Relaxed point defects in CsKSn2O3 (R-3m)

Each is one defect in a periodic cell, named by the atoms that it adds and removes. Nearby atoms may have rearranged, and its site needn't be the most stable one. Unless it was free, the lattice is the bulk crystal's, which may come from another functional.

O in place of one K atom (Cs8K7O25Sn16, charge -1), loosely relaxed in r2SCAN+rVV10:
56
Lattice="-6.1694 3.5619 9.8542 -6.1694 -3.5619 -9.8542 0 -7.1238 9.8542" pbc="T T T"
Sn -6.091 -3.51 -6.118
Cs -6.145 -7.077 -4.819
Cs -9.176 -1.748 -4.771
Sn -3.129 -1.794 -1.059
Sn -6.151 -7.066 -1.01
Sn -9.179 -1.852 -0.939
Cs -3.104 -5.32 -0.059
Cs -9.23 -5.304 -0.049
O -7.677 -7.994 0.059
O -4.581 -7.976 0.103
Cs -6.149 0.013 0.071
O -6.169 -5.372 0.159
O -10.787 -2.574 0.183
O -4.553 -2.589 0.198
O -7.745 -2.529 0.367
Sn -6.126 -3.559 1.138
K -2.947 -1.703 2.235
K -6.17 -7.097 2.375
K -9.249 -1.842 2.528
Sn -3.113 -5.454 3.806
Sn -9.195 -5.356 3.957
Sn -6.012 -0.08 4.034
O -3.185 -3.438 4.339
O -6.107 -8.757 4.583
O -1.631 -0.793 4.619
O -10.698 -0.867 4.713
O -9.226 -3.519 4.902
O -10.757 -6.178 5.041
O -7.655 -0.822 5.008
O -7.697 -6.158 5.129
O -4.547 -6.118 5.13
Cs -6.167 -3.569 5.082
O -4.647 -0.823 5.501
Sn -2.966 -1.889 5.593
Sn -9.288 -1.72 5.942
Sn -6.108 -7.206 5.963
O -2.387 -2.683 7.228
K -9.262 -5.279 7.42
K -3 -5.275 7.457
K -6.216 0.051 7.527
Sn -6.145 -3.605 8.935
O -9.209 -7.02 9.581
Cs -12.312 -7.082 9.741
O -3.081 -7.058 9.727
O -6.154 -1.698 9.72
O -7.676 0.953 9.826
O -7.671 -4.367 10.095
O -4.638 -4.372 10.113
Sn -9.252 -5.419 10.912
Sn -3.026 -5.361 10.935
Sn -6.193 -0.002 10.911
K -6.13 -3.533 12.358
O -6.119 -5.282 14.613
Cs -9.214 -5.333 14.792
O -7.653 -2.563 14.751
Sn -6.176 -3.564 15.791

O in place of one K atom (Cs8K7O25Sn16, charge -3), loosely relaxed in r2SCAN+rVV10:
56
Lattice="-6.1694 3.5619 9.8542 -6.1694 -3.5619 -9.8542 0 -7.1238 9.8542" pbc="T T T"
Sn -6.237 -3.507 -6.067
Cs -6.19 -7.03 -4.939
Sn -6.214 -6.985 -1.235
Sn -9.123 -1.829 -0.974
Sn -3.09 -1.754 -1.004
O -7.607 -8.027 -0.027
Cs -9.162 -5.307 0.007
O -6.135 -5.365 0.082
O -10.708 -2.659 0.082
O -2.92 -0.032 0.154
O -4.422 -2.657 0.289
O -7.676 -2.573 0.276
Sn -6.087 -3.591 1.107
K -6.051 -7.131 2.272
K -9.241 -1.759 2.452
K -3.152 -1.684 2.639
Sn -6.339 0.136 3.768
Sn -3.093 -5.224 3.881
Sn -9.131 -5.33 3.961
O -6.258 -8.714 4.595
O -10.723 -0.807 4.613
O -4.759 -0.751 4.563
O -4.734 -6.105 4.77
O -1.565 -0.865 4.841
O -9.285 -3.48 4.858
O -3.145 -3.476 4.943
Cs -3.15 -8.821 4.99
O -1.625 -6.176 5.002
Cs -6.144 -3.39 5.035
O -7.742 -0.797 5.019
Cs -3.135 1.742 5.004
O -7.869 -6.126 5.381
Sn -6.143 -7.125 5.91
Sn -9.378 -1.681 5.898
Sn -2.931 -1.75 6.148
K -6.026 0.04 7.175
K -2.979 -5.157 7.382
O -1.624 -2.803 7.389
K -9.305 -5.197 7.585
Sn -6.075 -3.452 8.882
O -7.542 0.801 9.397
Cs -12.198 -7.019 9.742
O -9.157 -7.109 9.793
Cs -6.059 -7.141 9.77
O -7.591 -4.464 9.814
O -4.532 -4.496 9.753
Cs -9.262 -1.836 9.757
O -10.614 -4.487 10.175
O -6.079 -1.833 10.175
Sn -6.224 0.122 10.829
Sn -2.983 -5.289 10.89
Sn -9.061 -5.399 11
K -6.166 -3.561 12.33
O -4.712 -2.618 14.505
O -6.236 -5.242 14.799
Sn -6.14 -3.436 15.76

O in place of one K atom (Cs8K7O25Sn16, charge -2, atomic moments summing to 0.7 μB), loosely relaxed in r2SCAN+rVV10:
56
Lattice="-6.1694 3.5619 9.8542 -6.1694 -3.5619 -9.8542 0 -7.1238 9.8542" pbc="T T T"
Sn -6.206 -3.514 -6.075
Cs -6.166 -7.043 -4.929
Cs -9.25 -1.781 -4.838
Sn -6.225 -6.985 -1.13
Sn -9.135 -1.826 -0.98
Sn -3.111 -1.738 -0.976
O -7.627 -8.022 0.005
Cs -9.185 -5.296 -0.007
O -6.134 -5.366 0.136
O -10.73 -2.643 0.071
O -2.957 -0.021 0.188
O -4.455 -2.639 0.308
O -7.698 -2.55 0.295
Sn -6.111 -3.566 1.138
K -6.049 -7.132 2.311
K -9.25 -1.767 2.457
K -3.151 -1.681 2.604
Sn -9.136 -5.333 3.91
Sn -3.066 -5.253 3.851
Sn -6.229 0.07 3.878
O -6.226 -8.736 4.6
O -10.699 -0.817 4.62
O -4.709 -6.131 4.733
O -9.262 -3.49 4.834
O -1.58 -0.867 4.79
O -4.656 -0.804 4.813
O -3.132 -3.494 4.908
Cs -3.118 -8.84 4.981
O -1.602 -6.19 4.987
Cs -6.15 -3.462 5.041
O -7.694 -0.806 5.061
O -7.832 -6.139 5.295
Sn -6.118 -7.128 5.893
Sn -9.357 -1.705 5.895
Sn -2.94 -1.762 6.047
K -6.047 0.046 7.296
K -2.968 -5.143 7.382
O -1.592 -2.756 7.386
K -9.279 -5.219 7.475
Sn -6.098 -3.457 8.873
O -7.57 0.828 9.481
Cs -12.265 -7.056 9.734
O -9.194 -7.067 9.727
Cs -6.097 -7.118 9.79
O -4.558 -4.487 9.761
O -7.634 -4.445 9.819
Cs -9.256 -1.776 9.754
O -10.709 -4.434 9.944
O -6.092 -1.817 10.134
Sn -9.167 -5.351 10.892
Sn -3.021 -5.278 10.911
Sn -6.215 0.114 10.867
K -6.167 -3.55 12.322
O -4.693 -2.624 14.52
O -6.198 -5.272 14.803
Sn -6.126 -3.451 15.757

O in place of one Sn atom (Cs8K8O25Sn15, charge -2), loosely relaxed in r2SCAN+rVV10:
56
Lattice="-6.1694 3.5619 9.8542 -6.1694 -3.5619 -9.8542 0 -7.1238 9.8542" pbc="T T T"
Cs -6.18 -3.46 -8.62
Cs -6.205 -6.959 -5.021
Cs -9.002 -2.071 -5.049
Cs -3.339 -2.033 -5.04
O -6.162 -1.764 -4.681
K -6.104 -3.761 -2.923
Sn -6.143 -7.226 -1.059
Sn -9.425 -1.769 -0.984
Sn -2.895 -1.755 -0.975
O -6.188 -5.275 -0.339
Cs -9.234 -5.275 -0.116
O -4.625 -2.557 -0.141
Cs -3.11 -5.273 0.031
O -7.771 -2.528 0.03
O -7.707 -7.927 0.099
O -4.646 -7.903 0.19
O -10.803 -2.488 0.402
O -1.582 -2.527 0.429
Sn -6.164 -3.539 0.815
K -6.208 -6.856 2.345
K -3.103 -1.759 2.605
K -9.259 -1.864 2.672
O -6.144 -9.06 3.699
Sn -6.205 -0.041 3.811
Sn -3.099 -5.588 3.926
Sn -9.362 -5.501 3.857
O -3.148 -3.654 4.542
O -7.626 -6.279 4.639
Cs -6.199 -3.644 4.69
O -4.663 -0.953 4.783
O -9.18 -3.734 4.853
O -7.624 -0.992 4.932
O -1.49 -6.222 5.038
O -10.729 -6.359 5.129
O -10.577 -1.131 5.08
O -4.578 -6.209 5.239
O -1.775 -1.161 5.376
Sn -6.297 -7.003 6.008
Sn -3.368 -2.107 5.974
Sn -9.105 -1.992 6.033
K -6.164 -0.024 7.161
K -9.353 -5.373 7.333
K -2.993 -5.442 7.405
Sn -6.219 -3.546 8.674
O -6.17 -1.589 9.391
O -9.298 -6.971 9.586
Cs -6.173 -7.081 9.777
O -3.051 -7.024 9.762
O -4.625 -4.322 9.754
O -7.685 -4.281 9.96
Sn -9.202 -5.341 10.865
Sn -3.165 -5.264 10.85
Sn -6.171 -0.148 10.887
K -6.204 -3.662 12.391
O -6.189 -5.374 14.687
Sn -6.18 -3.693 15.893

O in place of one Sn atom (Cs8K8O25Sn15, charge -1, atomic moments summing to 0.8 μB), loosely relaxed in r2SCAN+rVV10:
56
Lattice="-6.1694 3.5619 9.8542 -6.1694 -3.5619 -9.8542 0 -7.1238 9.8542" pbc="T T T"
Cs -6.159 -3.445 -8.72
Cs -9.004 -2.128 -4.983
Cs -3.356 -2.029 -5.007
Cs -6.29 -6.792 -4.93
O -6.176 -1.772 -4.65
K -6.093 -3.625 -2.683
Sn -6.102 -7.207 -1.052
Sn -9.421 -1.695 -0.969
Sn -2.895 -1.715 -1.001
O -6.111 -5.309 -0.21
O -7.687 -2.563 -0.233
O -4.56 -2.584 -0.103
Cs -3.073 -5.273 -0.015
O -7.667 -7.96 0.07
O -4.595 -7.958 0.144
O -1.508 -2.549 0.287
O -10.727 -2.558 0.394
Sn -6.183 -3.502 0.795
K -6.208 -6.929 2.324
K -3.255 -1.866 2.382
K -9.299 -1.809 2.664
O -6.183 -9.133 3.741
Sn -9.417 -5.499 3.827
Sn -6.242 0.013 3.809
Sn -3.095 -5.535 3.872
Cs -6.295 -3.69 4.506
O -3.133 -3.599 4.534
O -7.656 -6.288 4.574
O -4.607 -0.945 4.591
O -9.245 -3.7 4.786
O -7.606 -1.004 4.944
O -6.161 1.737 4.928
O -4.581 -6.196 5.147
O -10.715 -6.361 5.158
O -10.571 -1.096 5.361
Sn -6.308 -6.96 5.948
Sn -3.695 -2.2 5.965
Sn -9.03 -2.06 6.069
O -2.024 -1.286 6.338
K -6.248 0.095 7.251
K -2.966 -5.498 7.378
K -9.381 -5.421 7.418
Sn -6.178 -3.503 8.571
O -6.107 -1.61 9.389
O -4.547 -4.383 9.469
Cs -2.984 -1.689 9.485
Cs -6.14 -7.08 9.743
O -7.619 -4.326 9.828
O -3.018 -7.053 9.874
O -9.252 -7.027 9.881
Sn -3.188 -5.199 10.79
Sn -9.128 -5.247 10.901
Sn -6.134 -0.159 10.876
K -6.204 -3.628 12.396
O -7.639 -2.65 14.769
Sn -6.201 -3.637 15.888

Cs in place of one O atom (Cs9K8O23Sn16, charge +3), loosely relaxed in r2SCAN+rVV10:
56
Lattice="-6.1694 3.5619 9.8542 -6.1694 -3.5619 -9.8542 0 -7.1238 9.8542" pbc="T T T"
Sn -6.137 -3.57 -5.993
O -7.696 -4.445 -4.934
O -6.175 -1.798 -4.949
Cs -3.091 -1.824 -4.681
K -5.972 -3.629 -2.578
Sn -9.224 -2.734 -1.768
Sn -3.082 -1.799 -1.003
Sn -6.053 -7.134 -0.937
O -7.722 -2.713 -0.404
Cs -3.082 -5.147 -0.148
O -6.165 -5.344 0.05
O -4.627 -2.658 0.082
O -1.541 -2.648 0.082
Cs -9.262 -0.07 0.221
O -4.607 -7.991 0.355
Sn -6.292 -3.509 0.946
K -3.095 -1.817 2.475
K -6.387 -7.056 2.573
K -9.244 -2.164 2.778
Sn -3.096 -5.365 3.93
Sn -6.191 -0.006 3.855
Sn -9.273 -5.383 3.958
O -7.741 -0.937 4.842
O -4.653 -6.266 4.878
Cs -0.026 -3.58 4.911
O -10.782 -0.938 4.885
O -4.65 -0.893 4.925
O -6.179 1.759 4.922
O -7.737 -6.238 4.999
O -9.262 -3.595 5.003
Cs -6.158 -3.581 4.976
O -3.09 -3.57 4.979
O -10.781 -6.241 5.052
Sn -3.085 -1.726 5.92
Sn -6.181 -7.161 5.968
Sn -9.252 -1.766 5.97
K -9.284 -5.112 7.213
K -6.35 -0.058 7.261
K -3.089 -5.295 7.374
Sn -6.317 -3.598 8.964
O -4.618 0.858 9.38
O -1.554 -4.446 9.749
Cs -5.941 -7.114 9.79
O -3.092 -7.113 9.841
Cs -0.234 -7.096 9.817
O -4.635 -4.446 9.782
O -6.178 -1.772 9.878
Cs -3.095 -1.941 10.024
O -7.72 -4.422 10.332
Sn -3.089 -5.31 10.843
Sn -6.028 0.069 10.761
Sn -9.3 -4.308 11.595
K -5.983 -3.518 12.443
Cs -3.098 -5.332 14.504
O -7.701 -2.703 14.72
Sn -6.198 -3.597 15.839

Cs in place of one O atom (Cs9K8O23Sn16, charge -1), relaxed in r2SCAN+rVV10:
56
Lattice="-6.1694 3.5619 9.8542 -6.1694 -3.5619 -9.8542 0 -7.1238 9.8542" pbc="T T T"
Sn -6.339 -3.662 -5.983
O -6.234 -1.887 -4.922
K -6.17 -3.642 -2.519
Sn -9.146 -2.041 -1.31
Sn -3.069 -1.653 -1.104
Sn -5.945 -7.141 -0.851
O -4.69 -2.471 -0.152
O -6.088 -5.227 -0.11
O -7.656 -7.907 0.031
Cs -9.166 -5.301 -0.017
O -10.806 -2.52 -0.035
O -1.577 -2.476 0.134
O -7.727 -2.54 0.214
O -4.596 -8.045 0.486
Sn -6.049 -3.468 1.007
Cs -9.759 -0.226 1.704
K -8.942 -2.94 2.539
K -3.122 -1.805 2.513
K -6.231 -7.156 2.563
Sn -3.187 -5.292 3.693
Sn -6.142 -0.045 3.808
Sn -9.223 -5.607 4.062
O -7.872 -1.099 4.322
O -4.658 -6.346 4.782
O -10.88 -1.031 4.766
Cs -9.305 1.737 4.82
Cs -6.15 -3.68 4.916
O -1.629 -1.011 4.947
O -9.316 -3.763 5.04
Cs -0.056 -3.662 5.022
O -4.744 -1.05 4.992
Cs -3.162 1.646 4.977
O -3.049 -3.69 5.07
O -6.298 1.575 5.116
O -7.752 -6.377 5.229
Sn -9.219 -1.795 5.747
Sn -6.064 -7.259 6.016
Sn -3.153 -1.87 6.08
K -3.177 -5.293 7.324
K -6.009 0.024 7.405
K -9.213 -5.342 7.475
Sn -6.038 -3.338 8.694
O -7.744 -4.182 9.419
Cs -0.097 -7.044 9.547
Cs -9.194 -1.445 9.498
O -3.133 -6.946 9.674
Cs -6.308 -6.937 9.851
O -4.633 -4.318 9.896
O -6.147 -1.626 9.853
Sn -3.078 -5.269 10.863
Sn -6.13 0.155 10.906
Sn -8.818 -4.215 11.199
K -5.906 -3.342 12.256
O -7.718 -2.773 14.346
O -4.702 -2.871 14.756
Sn -6.39 -3.612 15.69

Cs in place of one Sn atom (Cs9K8O24Sn15, charge -1), loosely relaxed in r2SCAN+rVV10:
56
Lattice="-6.1694 3.5619 9.8542 -6.1694 -3.5619 -9.8542 0 -7.1238 9.8542" pbc="T T T"
Cs -6.204 -3.542 -6.603
Cs -6.172 -7.004 -4.873
Cs -9.159 -1.834 -4.888
Cs -3.187 -1.835 -4.868
K -6.164 -3.563 -2.925
Sn -6.149 -7.108 -0.961
Sn -9.229 -1.791 -0.99
Sn -3.093 -1.816 -0.955
O -7.694 -8.035 0.043
Cs -9.24 -5.346 -0.008
Cs -3.086 -5.343 0.002
O -10.801 -2.658 0.028
Cs -6.161 -0.012 -0.002
O -3.052 0.001 0.017
O -4.644 -8.046 0.085
O -6.158 -5.375 0.139
O -7.727 -2.665 0.092
O -1.527 -2.64 0.098
O -9.275 -0.013 0.06
O -4.589 -2.658 0.171
Sn -6.183 -3.56 1.105
K -6.163 -6.998 2.592
K -3.191 -1.853 2.593
K -9.152 -1.837 2.572
Sn -9.27 -5.352 3.854
Sn -3.08 -5.349 3.861
Sn -6.17 0.027 3.859
O -7.731 -6.18 4.892
O -4.604 -6.177 4.929
O -9.215 -3.605 4.899
O -3.115 -3.598 4.9
O -7.65 -0.896 4.911
O -4.677 -0.891 4.89
Cs -6.172 -3.557 4.978
O -10.613 -0.992 4.997
O -6.164 -8.69 5.063
O -1.721 -0.997 5.077
Sn -6.183 -6.978 6.027
Sn -9.148 -1.841 6.001
Sn -3.219 -1.845 6.022
K -9.21 -5.315 7.338
K -3.125 -5.318 7.348
K -6.166 -0.048 7.342
Sn -6.173 -3.562 8.837
O -7.712 -4.454 9.894
O -4.618 -4.457 9.866
O -6.174 -1.784 9.896
Sn -9.238 -5.35 10.939
Sn -3.089 -5.346 10.913
Sn -6.149 -0.011 10.934
K -6.169 -3.559 12.336
O -7.701 -2.669 14.735
O -6.167 -5.335 14.778
O -4.63 -2.672 14.767
Sn -6.179 -3.549 15.775
Cs -6.161 -3.569 19.385

K in place of one O atom (Cs8K9O23Sn16, charge +1, atomic moments summing to 1 μB), loosely relaxed in r2SCAN+rVV10:
56
Lattice="-6.1694 3.5619 9.8542 -6.1694 -3.5619 -9.8542 0 -7.1238 9.8542" pbc="T T T"
Sn -6.208 -3.621 -6.058
O -7.586 -4.591 -4.895
O -6.054 -1.944 -4.872
K -6.136 -3.566 -2.577
Sn -9.134 -2.034 -1.268
Sn -6.307 -7.002 -1.116
Sn -3.143 -1.66 -1.133
O -6.281 -5.104 -0.323
Cs -3.128 -5.094 -0.162
O -4.702 -7.795 -0.079
O -4.762 -2.45 -0.111
O -7.766 -7.82 0.121
O -1.658 -2.453 0.091
Cs -9.329 -5.266 0.153
O -7.906 -2.477 0.366
Sn -6.145 -3.507 0.951
K -10.017 -0.824 1.625
K -6.25 -7.097 2.489
K -3.105 -1.825 2.486
K -8.429 -2.593 3.001
Sn -3.088 -5.379 3.789
Sn -6.141 -0.144 3.933
Sn -9.267 -5.499 4.11
O -10.6 -1.083 4.319
Cs -9.204 1.675 4.814
O -7.619 -6.399 4.9
O -4.544 -6.35 4.91
O -4.54 -0.99 4.902
O -6.111 1.669 4.895
Cs -3.056 1.673 4.891
O -3.011 -3.669 5.004
Cs -6.048 -3.714 5.058
O -7.625 -1.061 5.096
O -10.729 -6.379 5.212
O -9.177 -3.727 5.243
Sn -9.402 -1.762 5.906
Sn -6.077 -7.25 5.976
Sn -3.007 -1.859 6.011
K -3.137 -5.301 7.291
K -6.154 -0.016 7.308
K -9.309 -5.28 7.515
Sn -6.145 -3.421 8.797
O -4.75 1.096 9.547
O -3.165 -6.906 9.561
Cs -0.113 -6.912 9.612
O -7.79 -4.246 9.719
O -6.251 -1.585 9.726
Cs -6.329 -6.958 9.875
O -4.73 -4.279 10.027
Sn -6.187 0.184 10.771
Sn -3.151 -5.302 10.868
Sn -9.305 -4.704 11.015
K -6.117 -3.531 12.303
O -7.616 -2.774 14.454
Cs -6.14 -0.119 14.65
Sn -6.293 -3.664 15.766

K in place of one O atom (Cs8K9O23Sn16, charge +3), loosely relaxed in r2SCAN+rVV10:
56
Lattice="-6.1694 3.5619 9.8542 -6.1694 -3.5619 -9.8542 0 -7.1238 9.8542" pbc="T T T"
Sn -6.119 -3.601 -5.991
O -6.165 -1.819 -4.966
O -7.694 -4.463 -4.949
Cs -3.079 -1.847 -4.721
K -5.986 -3.627 -2.578
Sn -9.222 -2.667 -1.7
Sn -6.09 -7.106 -0.972
Sn -3.101 -1.77 -1.022
O -7.786 -2.577 -0.269
Cs -3.094 -5.117 -0.096
O -6.187 -5.301 0.007
O -4.653 -2.618 0.068
O -1.551 -2.615 0.068
O -4.618 -8.044 0.265
K -9.298 -0.202 0.288
Sn -6.287 -3.483 0.966
K -3.1 -1.796 2.47
K -6.37 -7.074 2.572
K -9.231 -2.143 2.808
Sn -3.099 -5.394 3.907
Sn -6.188 -0.038 3.873
Sn -9.261 -5.391 3.992
O -4.645 -6.292 4.881
O -10.78 -0.96 4.924
O -7.727 -0.962 4.891
O -4.635 -0.904 4.936
O -6.172 1.741 4.913
O -10.783 -6.268 5.045
O -7.723 -6.268 5.008
Cs -6.142 -3.603 4.968
O -3.082 -3.594 4.951
O -9.254 -3.614 5.058
Sn -3.07 -1.759 5.921
Sn -6.166 -7.191 5.973
Sn -9.247 -1.784 6.018
K -9.274 -5.154 7.29
K -6.34 -0.038 7.273
K -3.097 -5.299 7.362
Sn -6.296 -3.55 8.911
O -4.613 0.987 9.445
Cs -6.069 -7.076 9.809
O -3.11 -7.082 9.8
Cs -0.163 -7.062 9.811
O -4.653 -4.417 9.782
O -1.564 -4.416 9.761
O -6.184 -1.736 9.876
Cs -3.108 -1.911 10.047
O -7.754 -4.471 10.18
Sn -3.108 -5.302 10.827
Sn -6.053 0.109 10.775
Sn -9.297 -4.423 11.48
K -6.002 -3.528 12.435
Cs -3.085 -5.353 14.517
O -7.696 -2.725 14.694
Cs -6.19 -0.039 14.762
Sn -6.204 -3.614 15.83

K in place of one O atom (Cs8K9O23Sn16, charge -1), loosely relaxed in r2SCAN+rVV10:
56
Lattice="-6.1694 3.5619 9.8542 -6.1694 -3.5619 -9.8542 0 -7.1238 9.8542" pbc="T T T"
Sn -6.153 -3.592 -6.036
Cs -9.17 -1.859 -4.968
O -7.559 -4.572 -4.915
O -6.032 -1.913 -4.851
K -6.193 -3.587 -2.552
Sn -9.188 -2.059 -1.363
Sn -6.265 -7.021 -1.125
Sn -3.144 -1.703 -1.138
O -4.842 -2.511 -0.289
O -6.337 -5.165 -0.227
Cs -3.176 -5.165 -0.069
O -4.799 -7.851 0.04
O -1.737 -2.476 0.192
O -7.949 -2.508 0.374
Sn -6.178 -3.477 0.923
K -10.061 -0.942 1.522
K -6.143 -7.036 2.446
K -3.06 -1.862 2.609
K -8.361 -2.444 3.04
Sn -3.024 -5.375 3.732
Sn -9.132 -5.414 4.031
Sn -6.083 -0.101 3.982
O -10.567 -1.06 4.383
O -4.576 -6.276 4.805
Cs -9.163 1.728 4.795
O -7.634 -6.379 5.022
O -3.008 -3.619 4.963
O -4.511 -0.958 4.984
O -6.103 1.697 4.966
Cs -5.99 -3.663 5.078
O -7.581 -1.021 5.145
O -9.164 -3.692 5.249
Sn -6.004 -7.211 5.979
Sn -9.359 -1.737 5.96
Sn -2.949 -1.837 6.078
K -3.027 -5.32 7.214
K -6.09 -0.057 7.338
K -9.293 -5.34 7.549
Sn -6.163 -3.462 8.832
O -3.249 -6.935 9.523
O -4.846 1.034 9.514
Cs -0.132 -6.936 9.607
O -7.842 -4.307 9.611
O -1.698 -4.317 9.73
O -6.335 -1.647 9.812
Cs -6.395 -6.996 9.869
Cs -3.193 -1.706 9.941
O -4.812 -4.318 10.145
Sn -3.15 -5.325 10.815
Sn -6.218 0.157 10.793
Sn -9.278 -4.779 11.077
K -6.203 -3.459 12.328
O -4.605 -2.783 14.633
O -7.657 -2.732 14.663
Cs -6.122 -0.087 14.657
Sn -6.135 -3.589 15.761

K in place of one Sn atom (Cs8K9O24Sn15, charge -1), loosely relaxed in r2SCAN+rVV10:
56
Lattice="-6.1694 3.5619 9.8542 -6.1694 -3.5619 -9.8542 0 -7.1238 9.8542" pbc="T T T"
K -6.188 -3.549 -6.481
Cs -6.176 -7.013 -4.903
Cs -9.17 -1.826 -4.924
Cs -3.184 -1.832 -4.9
K -6.18 -3.56 -3.061
Sn -6.15 -7.102 -0.987
Sn -9.227 -1.795 -1.016
Sn -3.111 -1.815 -0.985
O -7.693 -8.031 0.019
Cs -9.24 -5.345 -0.026
Cs -3.087 -5.34 -0.008
O -10.793 -2.657 0.019
O -1.524 -2.651 0.026
O -9.268 -0.007 0.017
Cs -6.159 -0.01 -0.014
O -3.053 -0.004 0.001
O -4.641 -8.035 0.061
O -6.161 -5.376 0.13
O -7.727 -2.658 0.084
O -4.585 -2.655 0.177
Sn -6.186 -3.561 1.097
K -6.165 -6.999 2.569
K -9.152 -1.841 2.551
K -3.191 -1.846 2.569
Sn -9.289 -5.362 3.872
Sn -3.065 -5.359 3.876
Sn -6.177 0.04 3.879
O -6.171 -8.686 4.908
O -7.735 -6.166 4.905
O -4.61 -6.168 4.93
O -9.217 -3.603 4.893
O -3.128 -3.601 4.903
O -10.622 -0.987 4.873
O -1.732 -0.993 4.909
O -7.652 -0.897 4.923
O -4.691 -0.898 4.901
O -10.804 -6.23 4.972
O -1.546 -6.229 4.958
Cs -6.18 -3.554 4.99
O -6.175 1.787 4.978
Sn -6.185 -7.031 5.982
Sn -9.199 -1.818 5.958
Sn -3.172 -1.817 5.977
K -9.211 -5.319 7.338
K -3.124 -5.318 7.346
K -6.169 -0.043 7.341
Sn -6.175 -3.559 8.869
O -7.711 -4.453 9.925
O -4.615 -4.46 9.877
O -6.169 -1.786 9.931
Sn -9.257 -5.362 10.929
Sn -3.073 -5.353 10.899
Sn -6.16 0.016 10.918
K -6.176 -3.556 12.368
Sn -6.182 -3.552 15.837
Cs -6.165 -3.567 19.63

Sn in place of one O atom (Cs8K8O23Sn17, charge +2), loosely relaxed in r2SCAN+rVV10:
56
Lattice="-6.1694 3.5619 9.8542 -6.1694 -3.5619 -9.8542 0 -7.1238 9.8542" pbc="T T T"
Sn -6.092 -3.469 -6.016
Cs -6.194 -7.04 -4.969
O -4.667 -4.366 -4.82
Cs -3.078 -1.733 -4.52
K -6.053 -3.576 -2.537
Sn -9.204 -2.277 -1.412
Sn -6.06 -7.269 -0.979
Sn -3.037 -1.889 -0.908
O -7.739 -2.835 -0.128
O -4.652 -2.833 -0.026
Cs -6.034 -0.21 -0.006
O -6.147 -5.552 0.136
O -3.075 -0.166 0.234
Sn -6.21 -3.686 1.033
K -9.177 -1.856 2.489
K -3.069 -1.836 2.535
K -6.437 -7.067 2.552
Sn -9.252 -5.286 3.716
Sn -3.13 -5.214 3.941
Sn -6.149 0.085 3.854
O -9.273 -3.469 4.697
O -1.559 -0.827 4.719
O -7.715 -6.129 4.823
O -7.736 -0.811 4.817
O -6.17 -8.82 4.891
O -4.606 -6.158 5.021
Cs -6.144 -3.477 4.992
O -4.656 -0.84 4.957
O -3.063 -3.496 5.159
Sn -6.226 -7.047 5.946
Sn -9.229 -1.753 5.867
Sn -3.023 -1.589 5.948
K -9.318 -5.092 6.886
K -3.086 -5.33 7.349
K -6.254 -0.015 7.258
Sn -6.33 -3.75 8.936
O -4.673 0.72 9.484
O -4.636 -4.645 9.659
O -1.504 -4.631 9.736
Cs -3.09 -2.019 9.747
Cs -9.24 -1.774 9.719
Cs -6.248 3.383 9.85
Sn -9.198 -6.338 9.913
O -10.627 -4.647 10.038
O -6.18 -1.988 9.97
O -7.71 0.741 10.007
O -7.84 -4.632 10.272
Sn -6.041 -0.114 10.847
Sn -3.097 -5.387 10.859
Sn -9.39 -4.513 11.828
K -6.03 -3.526 12.405
Cs -3.086 -5.245 14.626
O -7.709 -2.653 14.631
O -4.628 -2.587 14.652
O -6.17 -5.285 14.802
Sn -6.167 -3.453 15.747

Sn in place of one O atom (Cs8K8O23Sn17, charge -2), loosely relaxed in r2SCAN+rVV10:
56
Lattice="-6.1694 3.5619 9.8542 -6.1694 -3.5619 -9.8542 0 -7.1238 9.8542" pbc="T T T"
Sn -6.154 -3.726 -6.106
O -6.136 -1.941 -4.978
K -6.222 -3.569 -2.66
Sn -6.251 -6.791 -1.031
Sn -9.229 -1.635 -0.953
Sn -3.079 -1.619 -1.04
O -7.618 -2.86 -0.433
Cs -6.158 -10.472 -0.158
Cs -3.076 -5.013 -0.104
O -7.724 -7.893 -0.023
O -4.619 -2.501 0.019
O -1.543 -2.498 0.017
Cs -9.253 -5.249 0.097
O -6.093 -5.294 0.392
Sn -6.235 -3.33 1.005
Sn -9.23 -0.007 1.495
K -6.169 -7.197 2.454
K -3.083 -1.683 2.458
K -9.224 -2.619 2.867
Sn -6.198 -0.19 3.737
Sn -3.085 -5.295 3.845
Sn -9.277 -5.547 4.056
O -4.639 -6.368 4.695
Cs -9.253 1.641 4.749
O -6.206 1.62 4.823
O -7.695 -6.446 4.942
O -10.846 -1.111 4.899
O -7.669 -1.116 4.915
O -4.634 -1.08 4.906
O -1.544 -1.103 4.861
Cs -3.097 1.577 4.942
Cs -6.15 -3.701 4.997
O -9.259 -3.797 5.237
O -3.1 -3.767 5.297
Sn -6.064 -7.277 5.883
Sn -9.267 -1.839 6.016
Sn -3.077 -1.842 6.037
K -6.117 -0.014 7.186
K -9.275 -5.417 7.488
K -3.079 -5.321 7.475
Sn -6.068 -3.229 8.844
O -10.804 -4.259 9.449
O -7.742 -4.221 9.368
O -4.706 0.728 9.384
Cs -6.156 -6.925 9.669
O -3.08 -6.973 9.866
O -4.661 -4.348 9.913
O -6.23 -1.722 10.258
Sn -6.076 0.257 10.842
Sn -3.076 -5.21 10.929
Sn -9.23 -4.465 10.888
K -6.139 -3.618 12.34
O -7.71 -2.797 14.588
Cs -6.197 -0.139 14.814
O -4.646 -2.884 14.886
Sn -6.3 -3.752 15.752
